Relaxed surfaces of LiSbO3 (R-3)

Miller indices refer to the conventional cell with roughly a = 5.2 Å, c = 14.1 Å. A slab's termination, or an adsorbate's site, needn't be the most stable one. Unless it was free, the lattice is the bulk crystal's, which may come from another functional.

A (0001) slab (6 Li, 18 O and 6 Sb atoms), relaxed in r2SCAN:
30
Lattice="5.2106 0 0 -2.6053 4.5126 0 0 0 27.6708" pbc="T T F"
Li 0 0 7.463
O 1.88 0.025 7.911
O 4.249 1.616 7.911
O 1.687 2.872 7.911
Sb 0 3.008 8.932
Sb 2.605 1.504 9.05
O 0.919 1.664 10.097
O -1.623 2.885 10.097
O 0.704 4.476 10.097
Li 0 0 10.894
Li 0 3.008 11.985
O 1.601 0.109 12.737
O 4.316 1.332 12.737
O 1.9 3.072 12.737
Sb 2.605 1.504 13.714
Sb 0 0 13.957
O 3.5 0.172 14.934
O 1.004 1.395 14.934
O 3.311 2.945 14.934
Li 0 3.008 15.686
Li 2.605 1.504 16.777
O -0.704 1.541 17.574
O 1.623 3.132 17.574
O -0.919 4.352 17.574
Sb 0 0 18.621
Sb 0 3.008 18.739
O 0.725 1.479 19.76
O -1.687 3.145 19.76
O 0.961 4.401 19.76
Li 2.605 1.504 20.208

A (10-14) slab (8 Li, 24 O and 8 Sb atoms), relaxed in r2SCAN:
40
Lattice="5.2106 0 0 0 7.7052 0 0 0 25.2548" pbc="T T F"
O 1.155 6.379 7.19
O 2.128 3.754 7.843
O 3.626 7.232 7.773
Sb 2.658 5.521 8.153
Li 2.538 1.908 8.343
Li 0.401 3.552 8.714
Sb 0.094 6.914 8.724
O 0.711 1.099 8.93
O 4.438 5.092 8.944
O 1.672 6.118 9.746
O 3.616 2.283 9.959
O 4.542 7.301 10.573
O 0.925 3.23 10.687
Sb 0.011 1.425 10.799
Li 5.21 5.103 11.163
Li 2.657 6.91 11.276
Sb 2.623 2.746 11.602
O 1.711 0.957 11.707
O 3.317 4.587 11.818
O 4.231 1.893 12.451
O 0.98 5.813 12.803
O 1.893 3.118 13.436
O 3.5 6.748 13.548
Sb 2.587 4.959 13.653
Li 2.553 0.795 13.979
Li 0.001 2.602 14.092
Sb 5.199 6.28 14.455
O 4.286 4.475 14.568
O 0.669 0.405 14.681
O 1.595 5.422 15.296
O 3.539 1.587 15.509
O 0.773 2.614 16.311
O 4.5 6.607 16.324
Sb 5.117 0.791 16.531
Li 4.81 4.153 16.541
Li 2.673 5.798 16.912
Sb 2.553 2.184 17.102
O 3.083 3.951 17.412
O 1.585 0.473 17.482
O 4.055 1.326 18.065

A (10-17) slab (12 Li, 36 O and 12 Sb atoms), relaxed in r2SCAN:
60
Lattice="5.2106 0 0 -2.6053 11.5774 0 0 0 26.1944" pbc="T T F"
O -1.495 8.868 7.287
O 0.955 9.883 7.651
Li 2.646 0.118 7.857
O 0.742 0.043 8.255
Sb 0.005 8.281 8.441
O -0.488 6.484 8.547
Sb 2.661 9.795 8.635
O 3.565 1.566 8.891
O 1.799 8.085 9.284
O 0.929 2.74 9.434
Li 2.981 6.455 9.428
Li -0.011 4.748 9.484
O -0.972 9.277 9.825
Sb 0.01 1.005 9.864
O 3.293 4.284 10.216
O 1.885 10.755 10.216
Sb 2.612 2.422 10.412
O 1.682 0.72 10.903
O 1.016 5.631 10.948
Li 0.026 10.553 11.06
O 4.242 1.823 11.4
O 3.524 6.735 11.42
Li 2.631 8.607 11.406
Sb 2.618 5.012 11.985
O 0.726 8.328 12.135
O 1.951 3.167 12.186
Sb 0.019 6.496 12.408
O -1.62 9.801 12.736
Li 0.033 2.842 12.828
O -0.883 4.771 12.95
O 0.883 10.91 13.244
Li 2.572 1.262 13.366
O 1.62 5.88 13.459
Sb -0.019 9.185 13.787
O 0.654 0.937 14.008
O -0.726 7.353 14.06
Sb 2.592 10.669 14.21
O 3.573 2.281 14.794
Li 2.579 7.074 14.788
O 1.687 8.946 14.775
Li -0.026 5.128 15.134
O -1.016 10.051 15.247
O 0.923 3.384 15.291
Sb -0.006 1.682 15.782
O 3.325 4.927 15.978
O 1.918 11.398 15.979
Sb 2.596 3.099 16.331
O 0.972 6.404 16.369
Li 0.011 10.933 16.711
O 1.677 1.364 16.76
Li 2.23 9.227 16.766
O 3.412 7.597 16.911
O 4.251 2.538 17.303
Sb 2.55 5.886 17.56
O 0.488 9.197 17.647
Sb -0.005 7.401 17.753
O 1.863 4.061 17.939
Li -0.04 3.986 18.338
O -0.955 5.798 18.543
O 1.495 6.814 18.908

A (3-2-15) slab (14 Li, 42 O and 14 Sb atoms), relaxed in r2SCAN:
70
Lattice="5.6763 0 0 2.3916 13.577 0 0 0 24.4133" pbc="T T F"
O 5.395 1.14 6.871
Li 4.383 2.737 7.206
O 2.607 3.227 7.227
O 2.503 0.312 7.571
Sb 1.253 1.838 7.65
O 6.65 6.418 7.651
O 2.559 9.476 7.814
O 5.926 3.569 7.944
Li 4.84 6.893 7.943
Li 7.176 13.282 8.067
Sb 1.746 4.814 8.172
O 3.618 5.483 8.443
Li 1.493 8.083 8.539
Sb 3.847 10.296 8.84
O 4.984 8.61 9.028
O 5.454 11.411 9.009
O 2.97 12.12 8.968
Sb 4.569 13.197 9.431
O 1.203 1.367 9.536
O 3.97 0.35 9.881
O 1.885 4.475 10.083
Sb 3.681 5.334 10.447
O 2.845 7.147 10.558
O 4.636 3.651 10.659
O 5.327 6.41 10.737
O 3.45 9.942 10.742
Li 7.004 10.713 10.706
Sb 4.475 8.207 10.942
Li 1.08 2.667 10.98
O 4.499 12.959 11.387
O 6.151 9.129 11.504
Sb 3.848 0.318 11.849
Li 1.074 5.707 12.027
O 7.229 12.15 12.025
O 2.747 2.011 12.128
O 5.321 1.567 12.286
O 3.231 5.006 12.388
Li 3.709 11.449 12.386
Sb 4.22 3.26 12.565
O 4.308 8.026 12.909
O 5.96 4.196 13.026
Li 1.312 0.911 13.434
Sb 5.985 8.948 13.471
Li 3.456 6.442 13.708
O 1.333 7.214 13.671
O 5.133 10.745 13.676
O 5.823 13.505 13.754
O 1.938 10.008 13.855
Sb 6.779 11.822 13.966
O 2.898 12.681 14.331
O 4.098 3.228 14.532
O 1.188 2.211 14.877
Sb 5.89 3.958 14.982
O 1.814 5.036 15.445
O 5.005 5.745 15.404
O 5.476 8.546 15.385
Sb 6.613 6.859 15.573
Li 3.291 9.072 15.874
O 6.841 11.672 15.971
Sb 3.037 12.341 16.241
Li 3.284 3.873 16.346
O 2.142 0.009 16.469
Li 5.619 10.263 16.47
O 2.224 7.679 16.599
Sb 1.138 1.74 16.763
O 5.565 3.266 16.843
O 3.81 10.737 16.763
O 5.461 0.351 17.186
Li 3.685 0.841 17.207
O 2.672 2.438 17.543

A (3-1-27) slab (16 Li, 48 O and 16 Sb atoms), relaxed in r2SCAN:
80
Lattice="9.3017 0 0 0.9145 9.2566 0 0 0 24.5653" pbc="T T F"
O 8.142 7.808 6.961
O 7.178 2.245 7.167
O 9.306 0.328 7.263
Li 5.881 3.568 7.375
O 4.704 6.928 7.532
Sb 7.353 0.452 7.65
Sb 6.478 7.278 7.844
O 5.469 0.014 8.071
O 6.967 5.298 8.093
Li 8.303 3.318 8.336
O 2.312 4.717 8.303
O 4.503 2.991 8.589
O 2.588 1.026 8.673
Li 1.092 6.123 8.684
Li 3.823 5.875 8.814
Sb 2.505 2.989 8.964
Sb 0.709 0.485 9.067
O 0.578 2.52 9.151
O 1.937 7.814 9.417
O 8.023 0.419 9.504
Li 4.143 0.043 9.645
O 6.891 7.294 9.792
O 9.078 5.36 9.891
O 7.087 3.359 10.059
Sb 7.086 5.37 10.102
Sb 5.144 3.085 10.45
O 5.134 5.075 10.397
O 5.329 1.156 10.784
O 3.142 3.041 10.808
Li 8.021 8.577 10.877
O 0.987 0.581 11.072
Li 8.567 2.216 11.12
O 4.125 8.02 11.216
O 2.189 5.884 11.418
Sb 2.144 7.894 11.427
Sb 9.587 5.533 11.792
O 9.504 7.535 11.786
O 7.591 5.505 12.012
O 0.448 3.578 12.131
Li 2.194 1.87 12.192
O 5.389 3.178 12.435
Li 3.644 4.887 12.373
O 7.549 1.251 12.553
Sb 5.552 1.223 12.773
O 6.55 8.478 12.779
O 3.648 0.872 13.148
Sb 4.608 8.119 13.138
O 2.627 7.993 13.35
Li 6.573 4.54 13.445
O 4.851 6.176 13.493
Li 8.033 7.436 13.688
O 2.696 3.715 13.757
O 9.811 5.6 13.782
Sb 0.693 3.672 14.115
O 0.704 1.681 14.169
Sb 8.054 1.387 14.463
O 8.053 3.397 14.506
O 6.062 1.396 14.674
O 9.163 8.719 14.774
Li 1.695 6.714 14.92
O 7.116 6.337 15.061
O 4.815 8.199 15.148
O 5.26 4.236 15.414
Sb 5.129 6.271 15.498
Sb 3.332 3.767 15.601
Li 2.015 0.881 15.751
Li 4.746 0.633 15.881
O 3.25 5.73 15.892
O 1.335 3.765 15.976
Li 6.836 3.438 16.229
O 3.526 2.039 16.262
O 8.172 1.458 16.473
O 9.67 6.742 16.494
Sb 9.576 8.734 16.721
Sb 7.787 6.304 16.915
O 2.048 9.084 17.033
Li 9.258 3.188 17.19
O 5.833 6.428 17.302
O 7.962 4.511 17.398
O 7.912 8.204 17.604

A (2-1-13) slab (10 Li, 30 O and 10 Sb atoms), relaxed in r2SCAN:
50
Lattice="5.6763 0 0 2.3916 8.7025 0 0 0 25.2365" pbc="T T F"
O 5.572 0.154 7.22
O 6.646 5.683 7.485
Li 4.851 6.243 7.574
O 2.719 2.428 7.785
Sb 1.243 1.126 8.004
O 5.909 2.874 8.084
Sb 1.727 4.148 8.211
Li 7.274 7.411 8.245
O 3.586 4.954 8.338
O 4.834 8.214 8.331
Li 4.346 2.189 9.225
O 1.112 1.089 9.965
O 2.833 7.009 10.127
O 1.859 4.264 10.156
Sb 3.654 5.21 10.303
Sb 4.497 8.108 10.311
O 5.321 6.29 10.368
O 3.827 0.388 10.567
O 4.571 3.515 10.711
Li 1.171 2.629 11.277
Li 6.772 5.852 11.765
O 3.333 5.202 12.283
O 4.436 8.283 12.287
Sb 3.8 0.525 12.528
O 2.739 2.251 12.552
O 5.329 1.772 12.685
Sb 4.268 3.497 12.709
O 6.023 4.442 12.95
O 7.127 7.523 12.954
Li 3.687 6.873 13.472
Li 1.221 1.394 13.959
O 3.497 0.508 14.526
O 4.241 3.634 14.67
Sb 5.962 4.617 14.926
O 5.138 6.435 14.868
Sb 6.806 7.515 14.934
O 1.95 5.716 15.109
O 2.925 8.461 15.08
O 1.279 2.933 15.272
Li 3.722 1.833 16.012
O 5.626 4.511 16.906
O 6.874 7.771 16.899
Li 3.186 5.314 16.992
Sb 3.056 8.577 17.026
O 2.159 1.149 17.152
Sb 1.149 2.896 17.233
O 5.349 1.595 17.452
Li 5.608 6.482 17.662
O 3.813 7.042 17.752
O 2.496 3.868 18.016

A (2-1-16) slab (12 Li, 36 O and 12 Sb atoms), relaxed in r2SCAN:
60
Lattice="7.7052 0 0 -3.5237 8.3088 0 0 0 23.8903" pbc="T T F"
O -0.586 3.049 6.724
O 2.856 7.903 6.712
Li 4.117 6.484 6.979
O 3.874 4.523 7.152
O -1.339 5.735 7.296
O 1.174 0.742 7.388
Sb 6.941 1.208 7.388
Li 3.377 1.269 7.551
Sb 5.577 3.924 7.626
O 5.117 1.982 7.873
Li 2.282 4.226 8.158
O -0.256 8.102 8.897
O 2.358 2.402 9.091
O 1.094 5.499 9.074
Sb -0.756 6.177 9.124
Sb 1.441 0.588 9.36
O -0.434 1.275 9.362
O -1.55 4.308 9.45
O -2.526 6.997 9.569
Li 5.066 0.524 9.824
Li -0.806 2.929 10.67
O 3.257 4.668 10.65
O 4.594 2.068 10.944
O 2.258 7.381 10.932
Sb 2.745 2.791 10.984
Sb 1.494 5.546 11.045
O -0.374 6.221 11.104
O 1.895 0.984 11.238
O 0.966 3.63 11.331
Li 4.969 5.513 11.383
Li -0.787 7.697 12.508
O 6.739 1.271 12.559
O 5.811 3.918 12.652
O 4.555 6.99 12.786
Sb 2.688 7.665 12.846
Sb 4.96 2.11 12.906
O 3.112 2.834 12.946
O 1.924 5.829 12.958
O 4.448 0.233 13.24
Li 0.806 1.972 13.221
Li 2.639 4.378 14.066
O -0.997 6.214 14.322
O 1.55 0.594 14.44
O 0.434 3.626 14.529
Sb -1.441 4.314 14.53
O 5.348 2.5 14.8
Sb -2.768 7.033 14.766
O 3.087 7.711 14.816
O 4.437 5.108 14.993
Li 5.423 0.675 15.732
O 2.588 2.919 16.018
Sb 2.129 0.977 16.264
Li 4.328 3.632 16.34
Sb 0.764 3.693 16.502
O -1.174 4.16 16.503
O -2.185 7.476 16.594
O 3.831 0.378 16.738
Li 0.065 6.727 16.912
O 0.586 1.852 17.166
O 1.325 5.308 17.179

A (01-12) slab (6 Li, 18 O and 6 Sb atoms), relaxed in r2SCAN:
30
Lattice="5.2106 0 0 0 5.6763 0 0 0 24.4892" pbc="T T F"
O 0.55 3.73 7.137
O 1.579 0.993 7.438
Li 2.244 4.434 7.641
Sb 0.01 2.119 7.867
O 4.173 0.491 8.285
O 3.49 2.972 8.472
Sb 2.565 1.356 9.125
Li 5.159 4.679 9.256
O 0.874 2.274 9.634
O 1.908 5.211 9.692
O 3.313 1.334 10.962
O 4.314 4.309 11.163
Li 5.199 2.052 11.394
Sb 2.605 5.217 11.546
O 1.602 3.656 12.219
O 1.004 0.521 12.271
Sb 0.001 4.637 12.943
Li 2.617 2.125 13.096
O 3.502 5.545 13.326
O 4.503 2.844 13.527
O 0.697 4.643 14.797
O 1.731 1.903 14.855
Li 2.657 5.175 15.233
Sb 0.04 2.822 15.364
O 4.326 1.205 16.017
O 3.643 3.687 16.204
Sb 2.595 2.059 16.623
Li 0.362 5.42 16.848
O 1.026 3.185 17.051
O 2.055 0.448 17.352

A (3-2-12) slab (14 Li, 42 O and 14 Sb atoms), relaxed in r2SCAN:
70
Lattice="7.7052 0 0 2.8658 8.8492 0 0 0 26.4922" pbc="T T F"
O 5.994 6.634 7.07
O 8.816 3.489 7.824
Li 0.553 1.621 7.993
O 3.966 4.754 8.022
Sb 4.425 6.726 8.026
O 2.425 6.772 8.042
Li 7.496 7.124 8.179
O 6.312 1.874 8.288
O 4.444 8.779 8.356
Li 6.895 3.852 8.517
Sb 2.1 4.862 8.585
O 8.035 5.593 9.37
O 7.308 8.685 9.352
Sb 4.979 1.766 9.577
O 5.05 6.796 9.884
O 3.077 1.878 10.066
Sb 5.427 8.751 10.078
O 5.398 3.628 10.161
O 2.543 4.847 10.501
Li 9.643 8.538 10.772
O 0.858 0.234 11.067
O 8.094 3.298 11.165
Li 4.428 5.492 11.228
O 5.812 1.346 11.342
Sb 8.434 5.265 11.284
O 8.879 7.121 11.823
Li 2.564 3.01 11.911
Sb 6.281 3.256 11.891
O 6.053 8.451 11.959
O 6.614 5.258 12.054
O 4.474 3.611 12.72
Li 4.913 0.18 12.768
O 3.919 6.705 12.813
Sb 4.307 8.677 12.907
O 1.617 4.861 13.06
O 1.907 1.668 13.433
Sb 9.788 6.701 13.585
Li 6.316 6.349 13.724
O 10.176 8.673 13.679
O 6.755 2.919 13.772
O 4.615 1.272 14.438
O 8.042 6.927 14.533
Sb 4.948 3.273 14.601
Li 8.665 3.519 14.581
O 5.216 8.258 14.669
Sb 2.795 1.264 15.208
O 5.417 5.183 15.15
Li 6.801 1.037 15.265
O 3.135 3.231 15.327
O 2.666 6.296 15.426
Li 4.451 6.841 15.721
O 0.981 1.683 15.991
O 5.831 2.901 16.331
O 8.152 4.651 16.426
Sb 8.668 6.627 16.414
O 9.045 8.583 16.608
Sb 6.25 4.764 16.915
O 3.194 0.936 17.122
O 6.786 6.693 17.141
Sb 1.424 1.667 17.907
Li 4.334 2.677 17.975
O 9.65 6.599 18.136
O 4.916 4.655 18.204
Li 6.599 8.255 18.313
O 7.263 1.776 18.471
Li 2.971 4.909 18.499
O 3.964 8.606 18.45
Sb 9.67 8.652 18.466
O 2.413 3.04 18.669
O 8.101 8.745 19.422

A (10-11) slab (6 Li, 18 O and 6 Sb atoms), relaxed in r2SCAN:
30
Lattice="5.2106 0 0 -2.6053 5.043 0 0 0 26.6623" pbc="T T F"
O -0.498 4.36 7.207
Li 3.001 3.642 7.765
O 1.243 1.901 8.146
Sb 2.677 0.527 8.458
O 1.888 4.854 8.883
O 3.643 2.222 9.028
Sb 0.13 1.462 9.674
O 1.684 0.221 10.127
Li 2.578 3.732 10.69
O 0.741 2.891 10.899
O 4.524 0.788 11.422
Li 2.657 0.063 11.84
O -1.606 3.374 12.4
Sb 0.001 2.182 12.63
O 1.701 1.292 13.147
O 0.904 3.751 13.516
Sb 2.605 2.862 14.032
O 4.212 1.669 14.262
Li -0.052 4.98 14.822
O -1.919 4.255 15.24
O 1.865 2.152 15.763
Li 0.027 1.311 15.973
O 0.922 4.822 16.535
Sb 2.475 3.581 16.988
O -1.037 2.821 17.634
O 0.718 0.189 17.78
Sb -0.072 4.516 18.204
O 1.363 3.142 18.516
Li -0.396 1.401 18.898
O 3.103 0.683 19.455
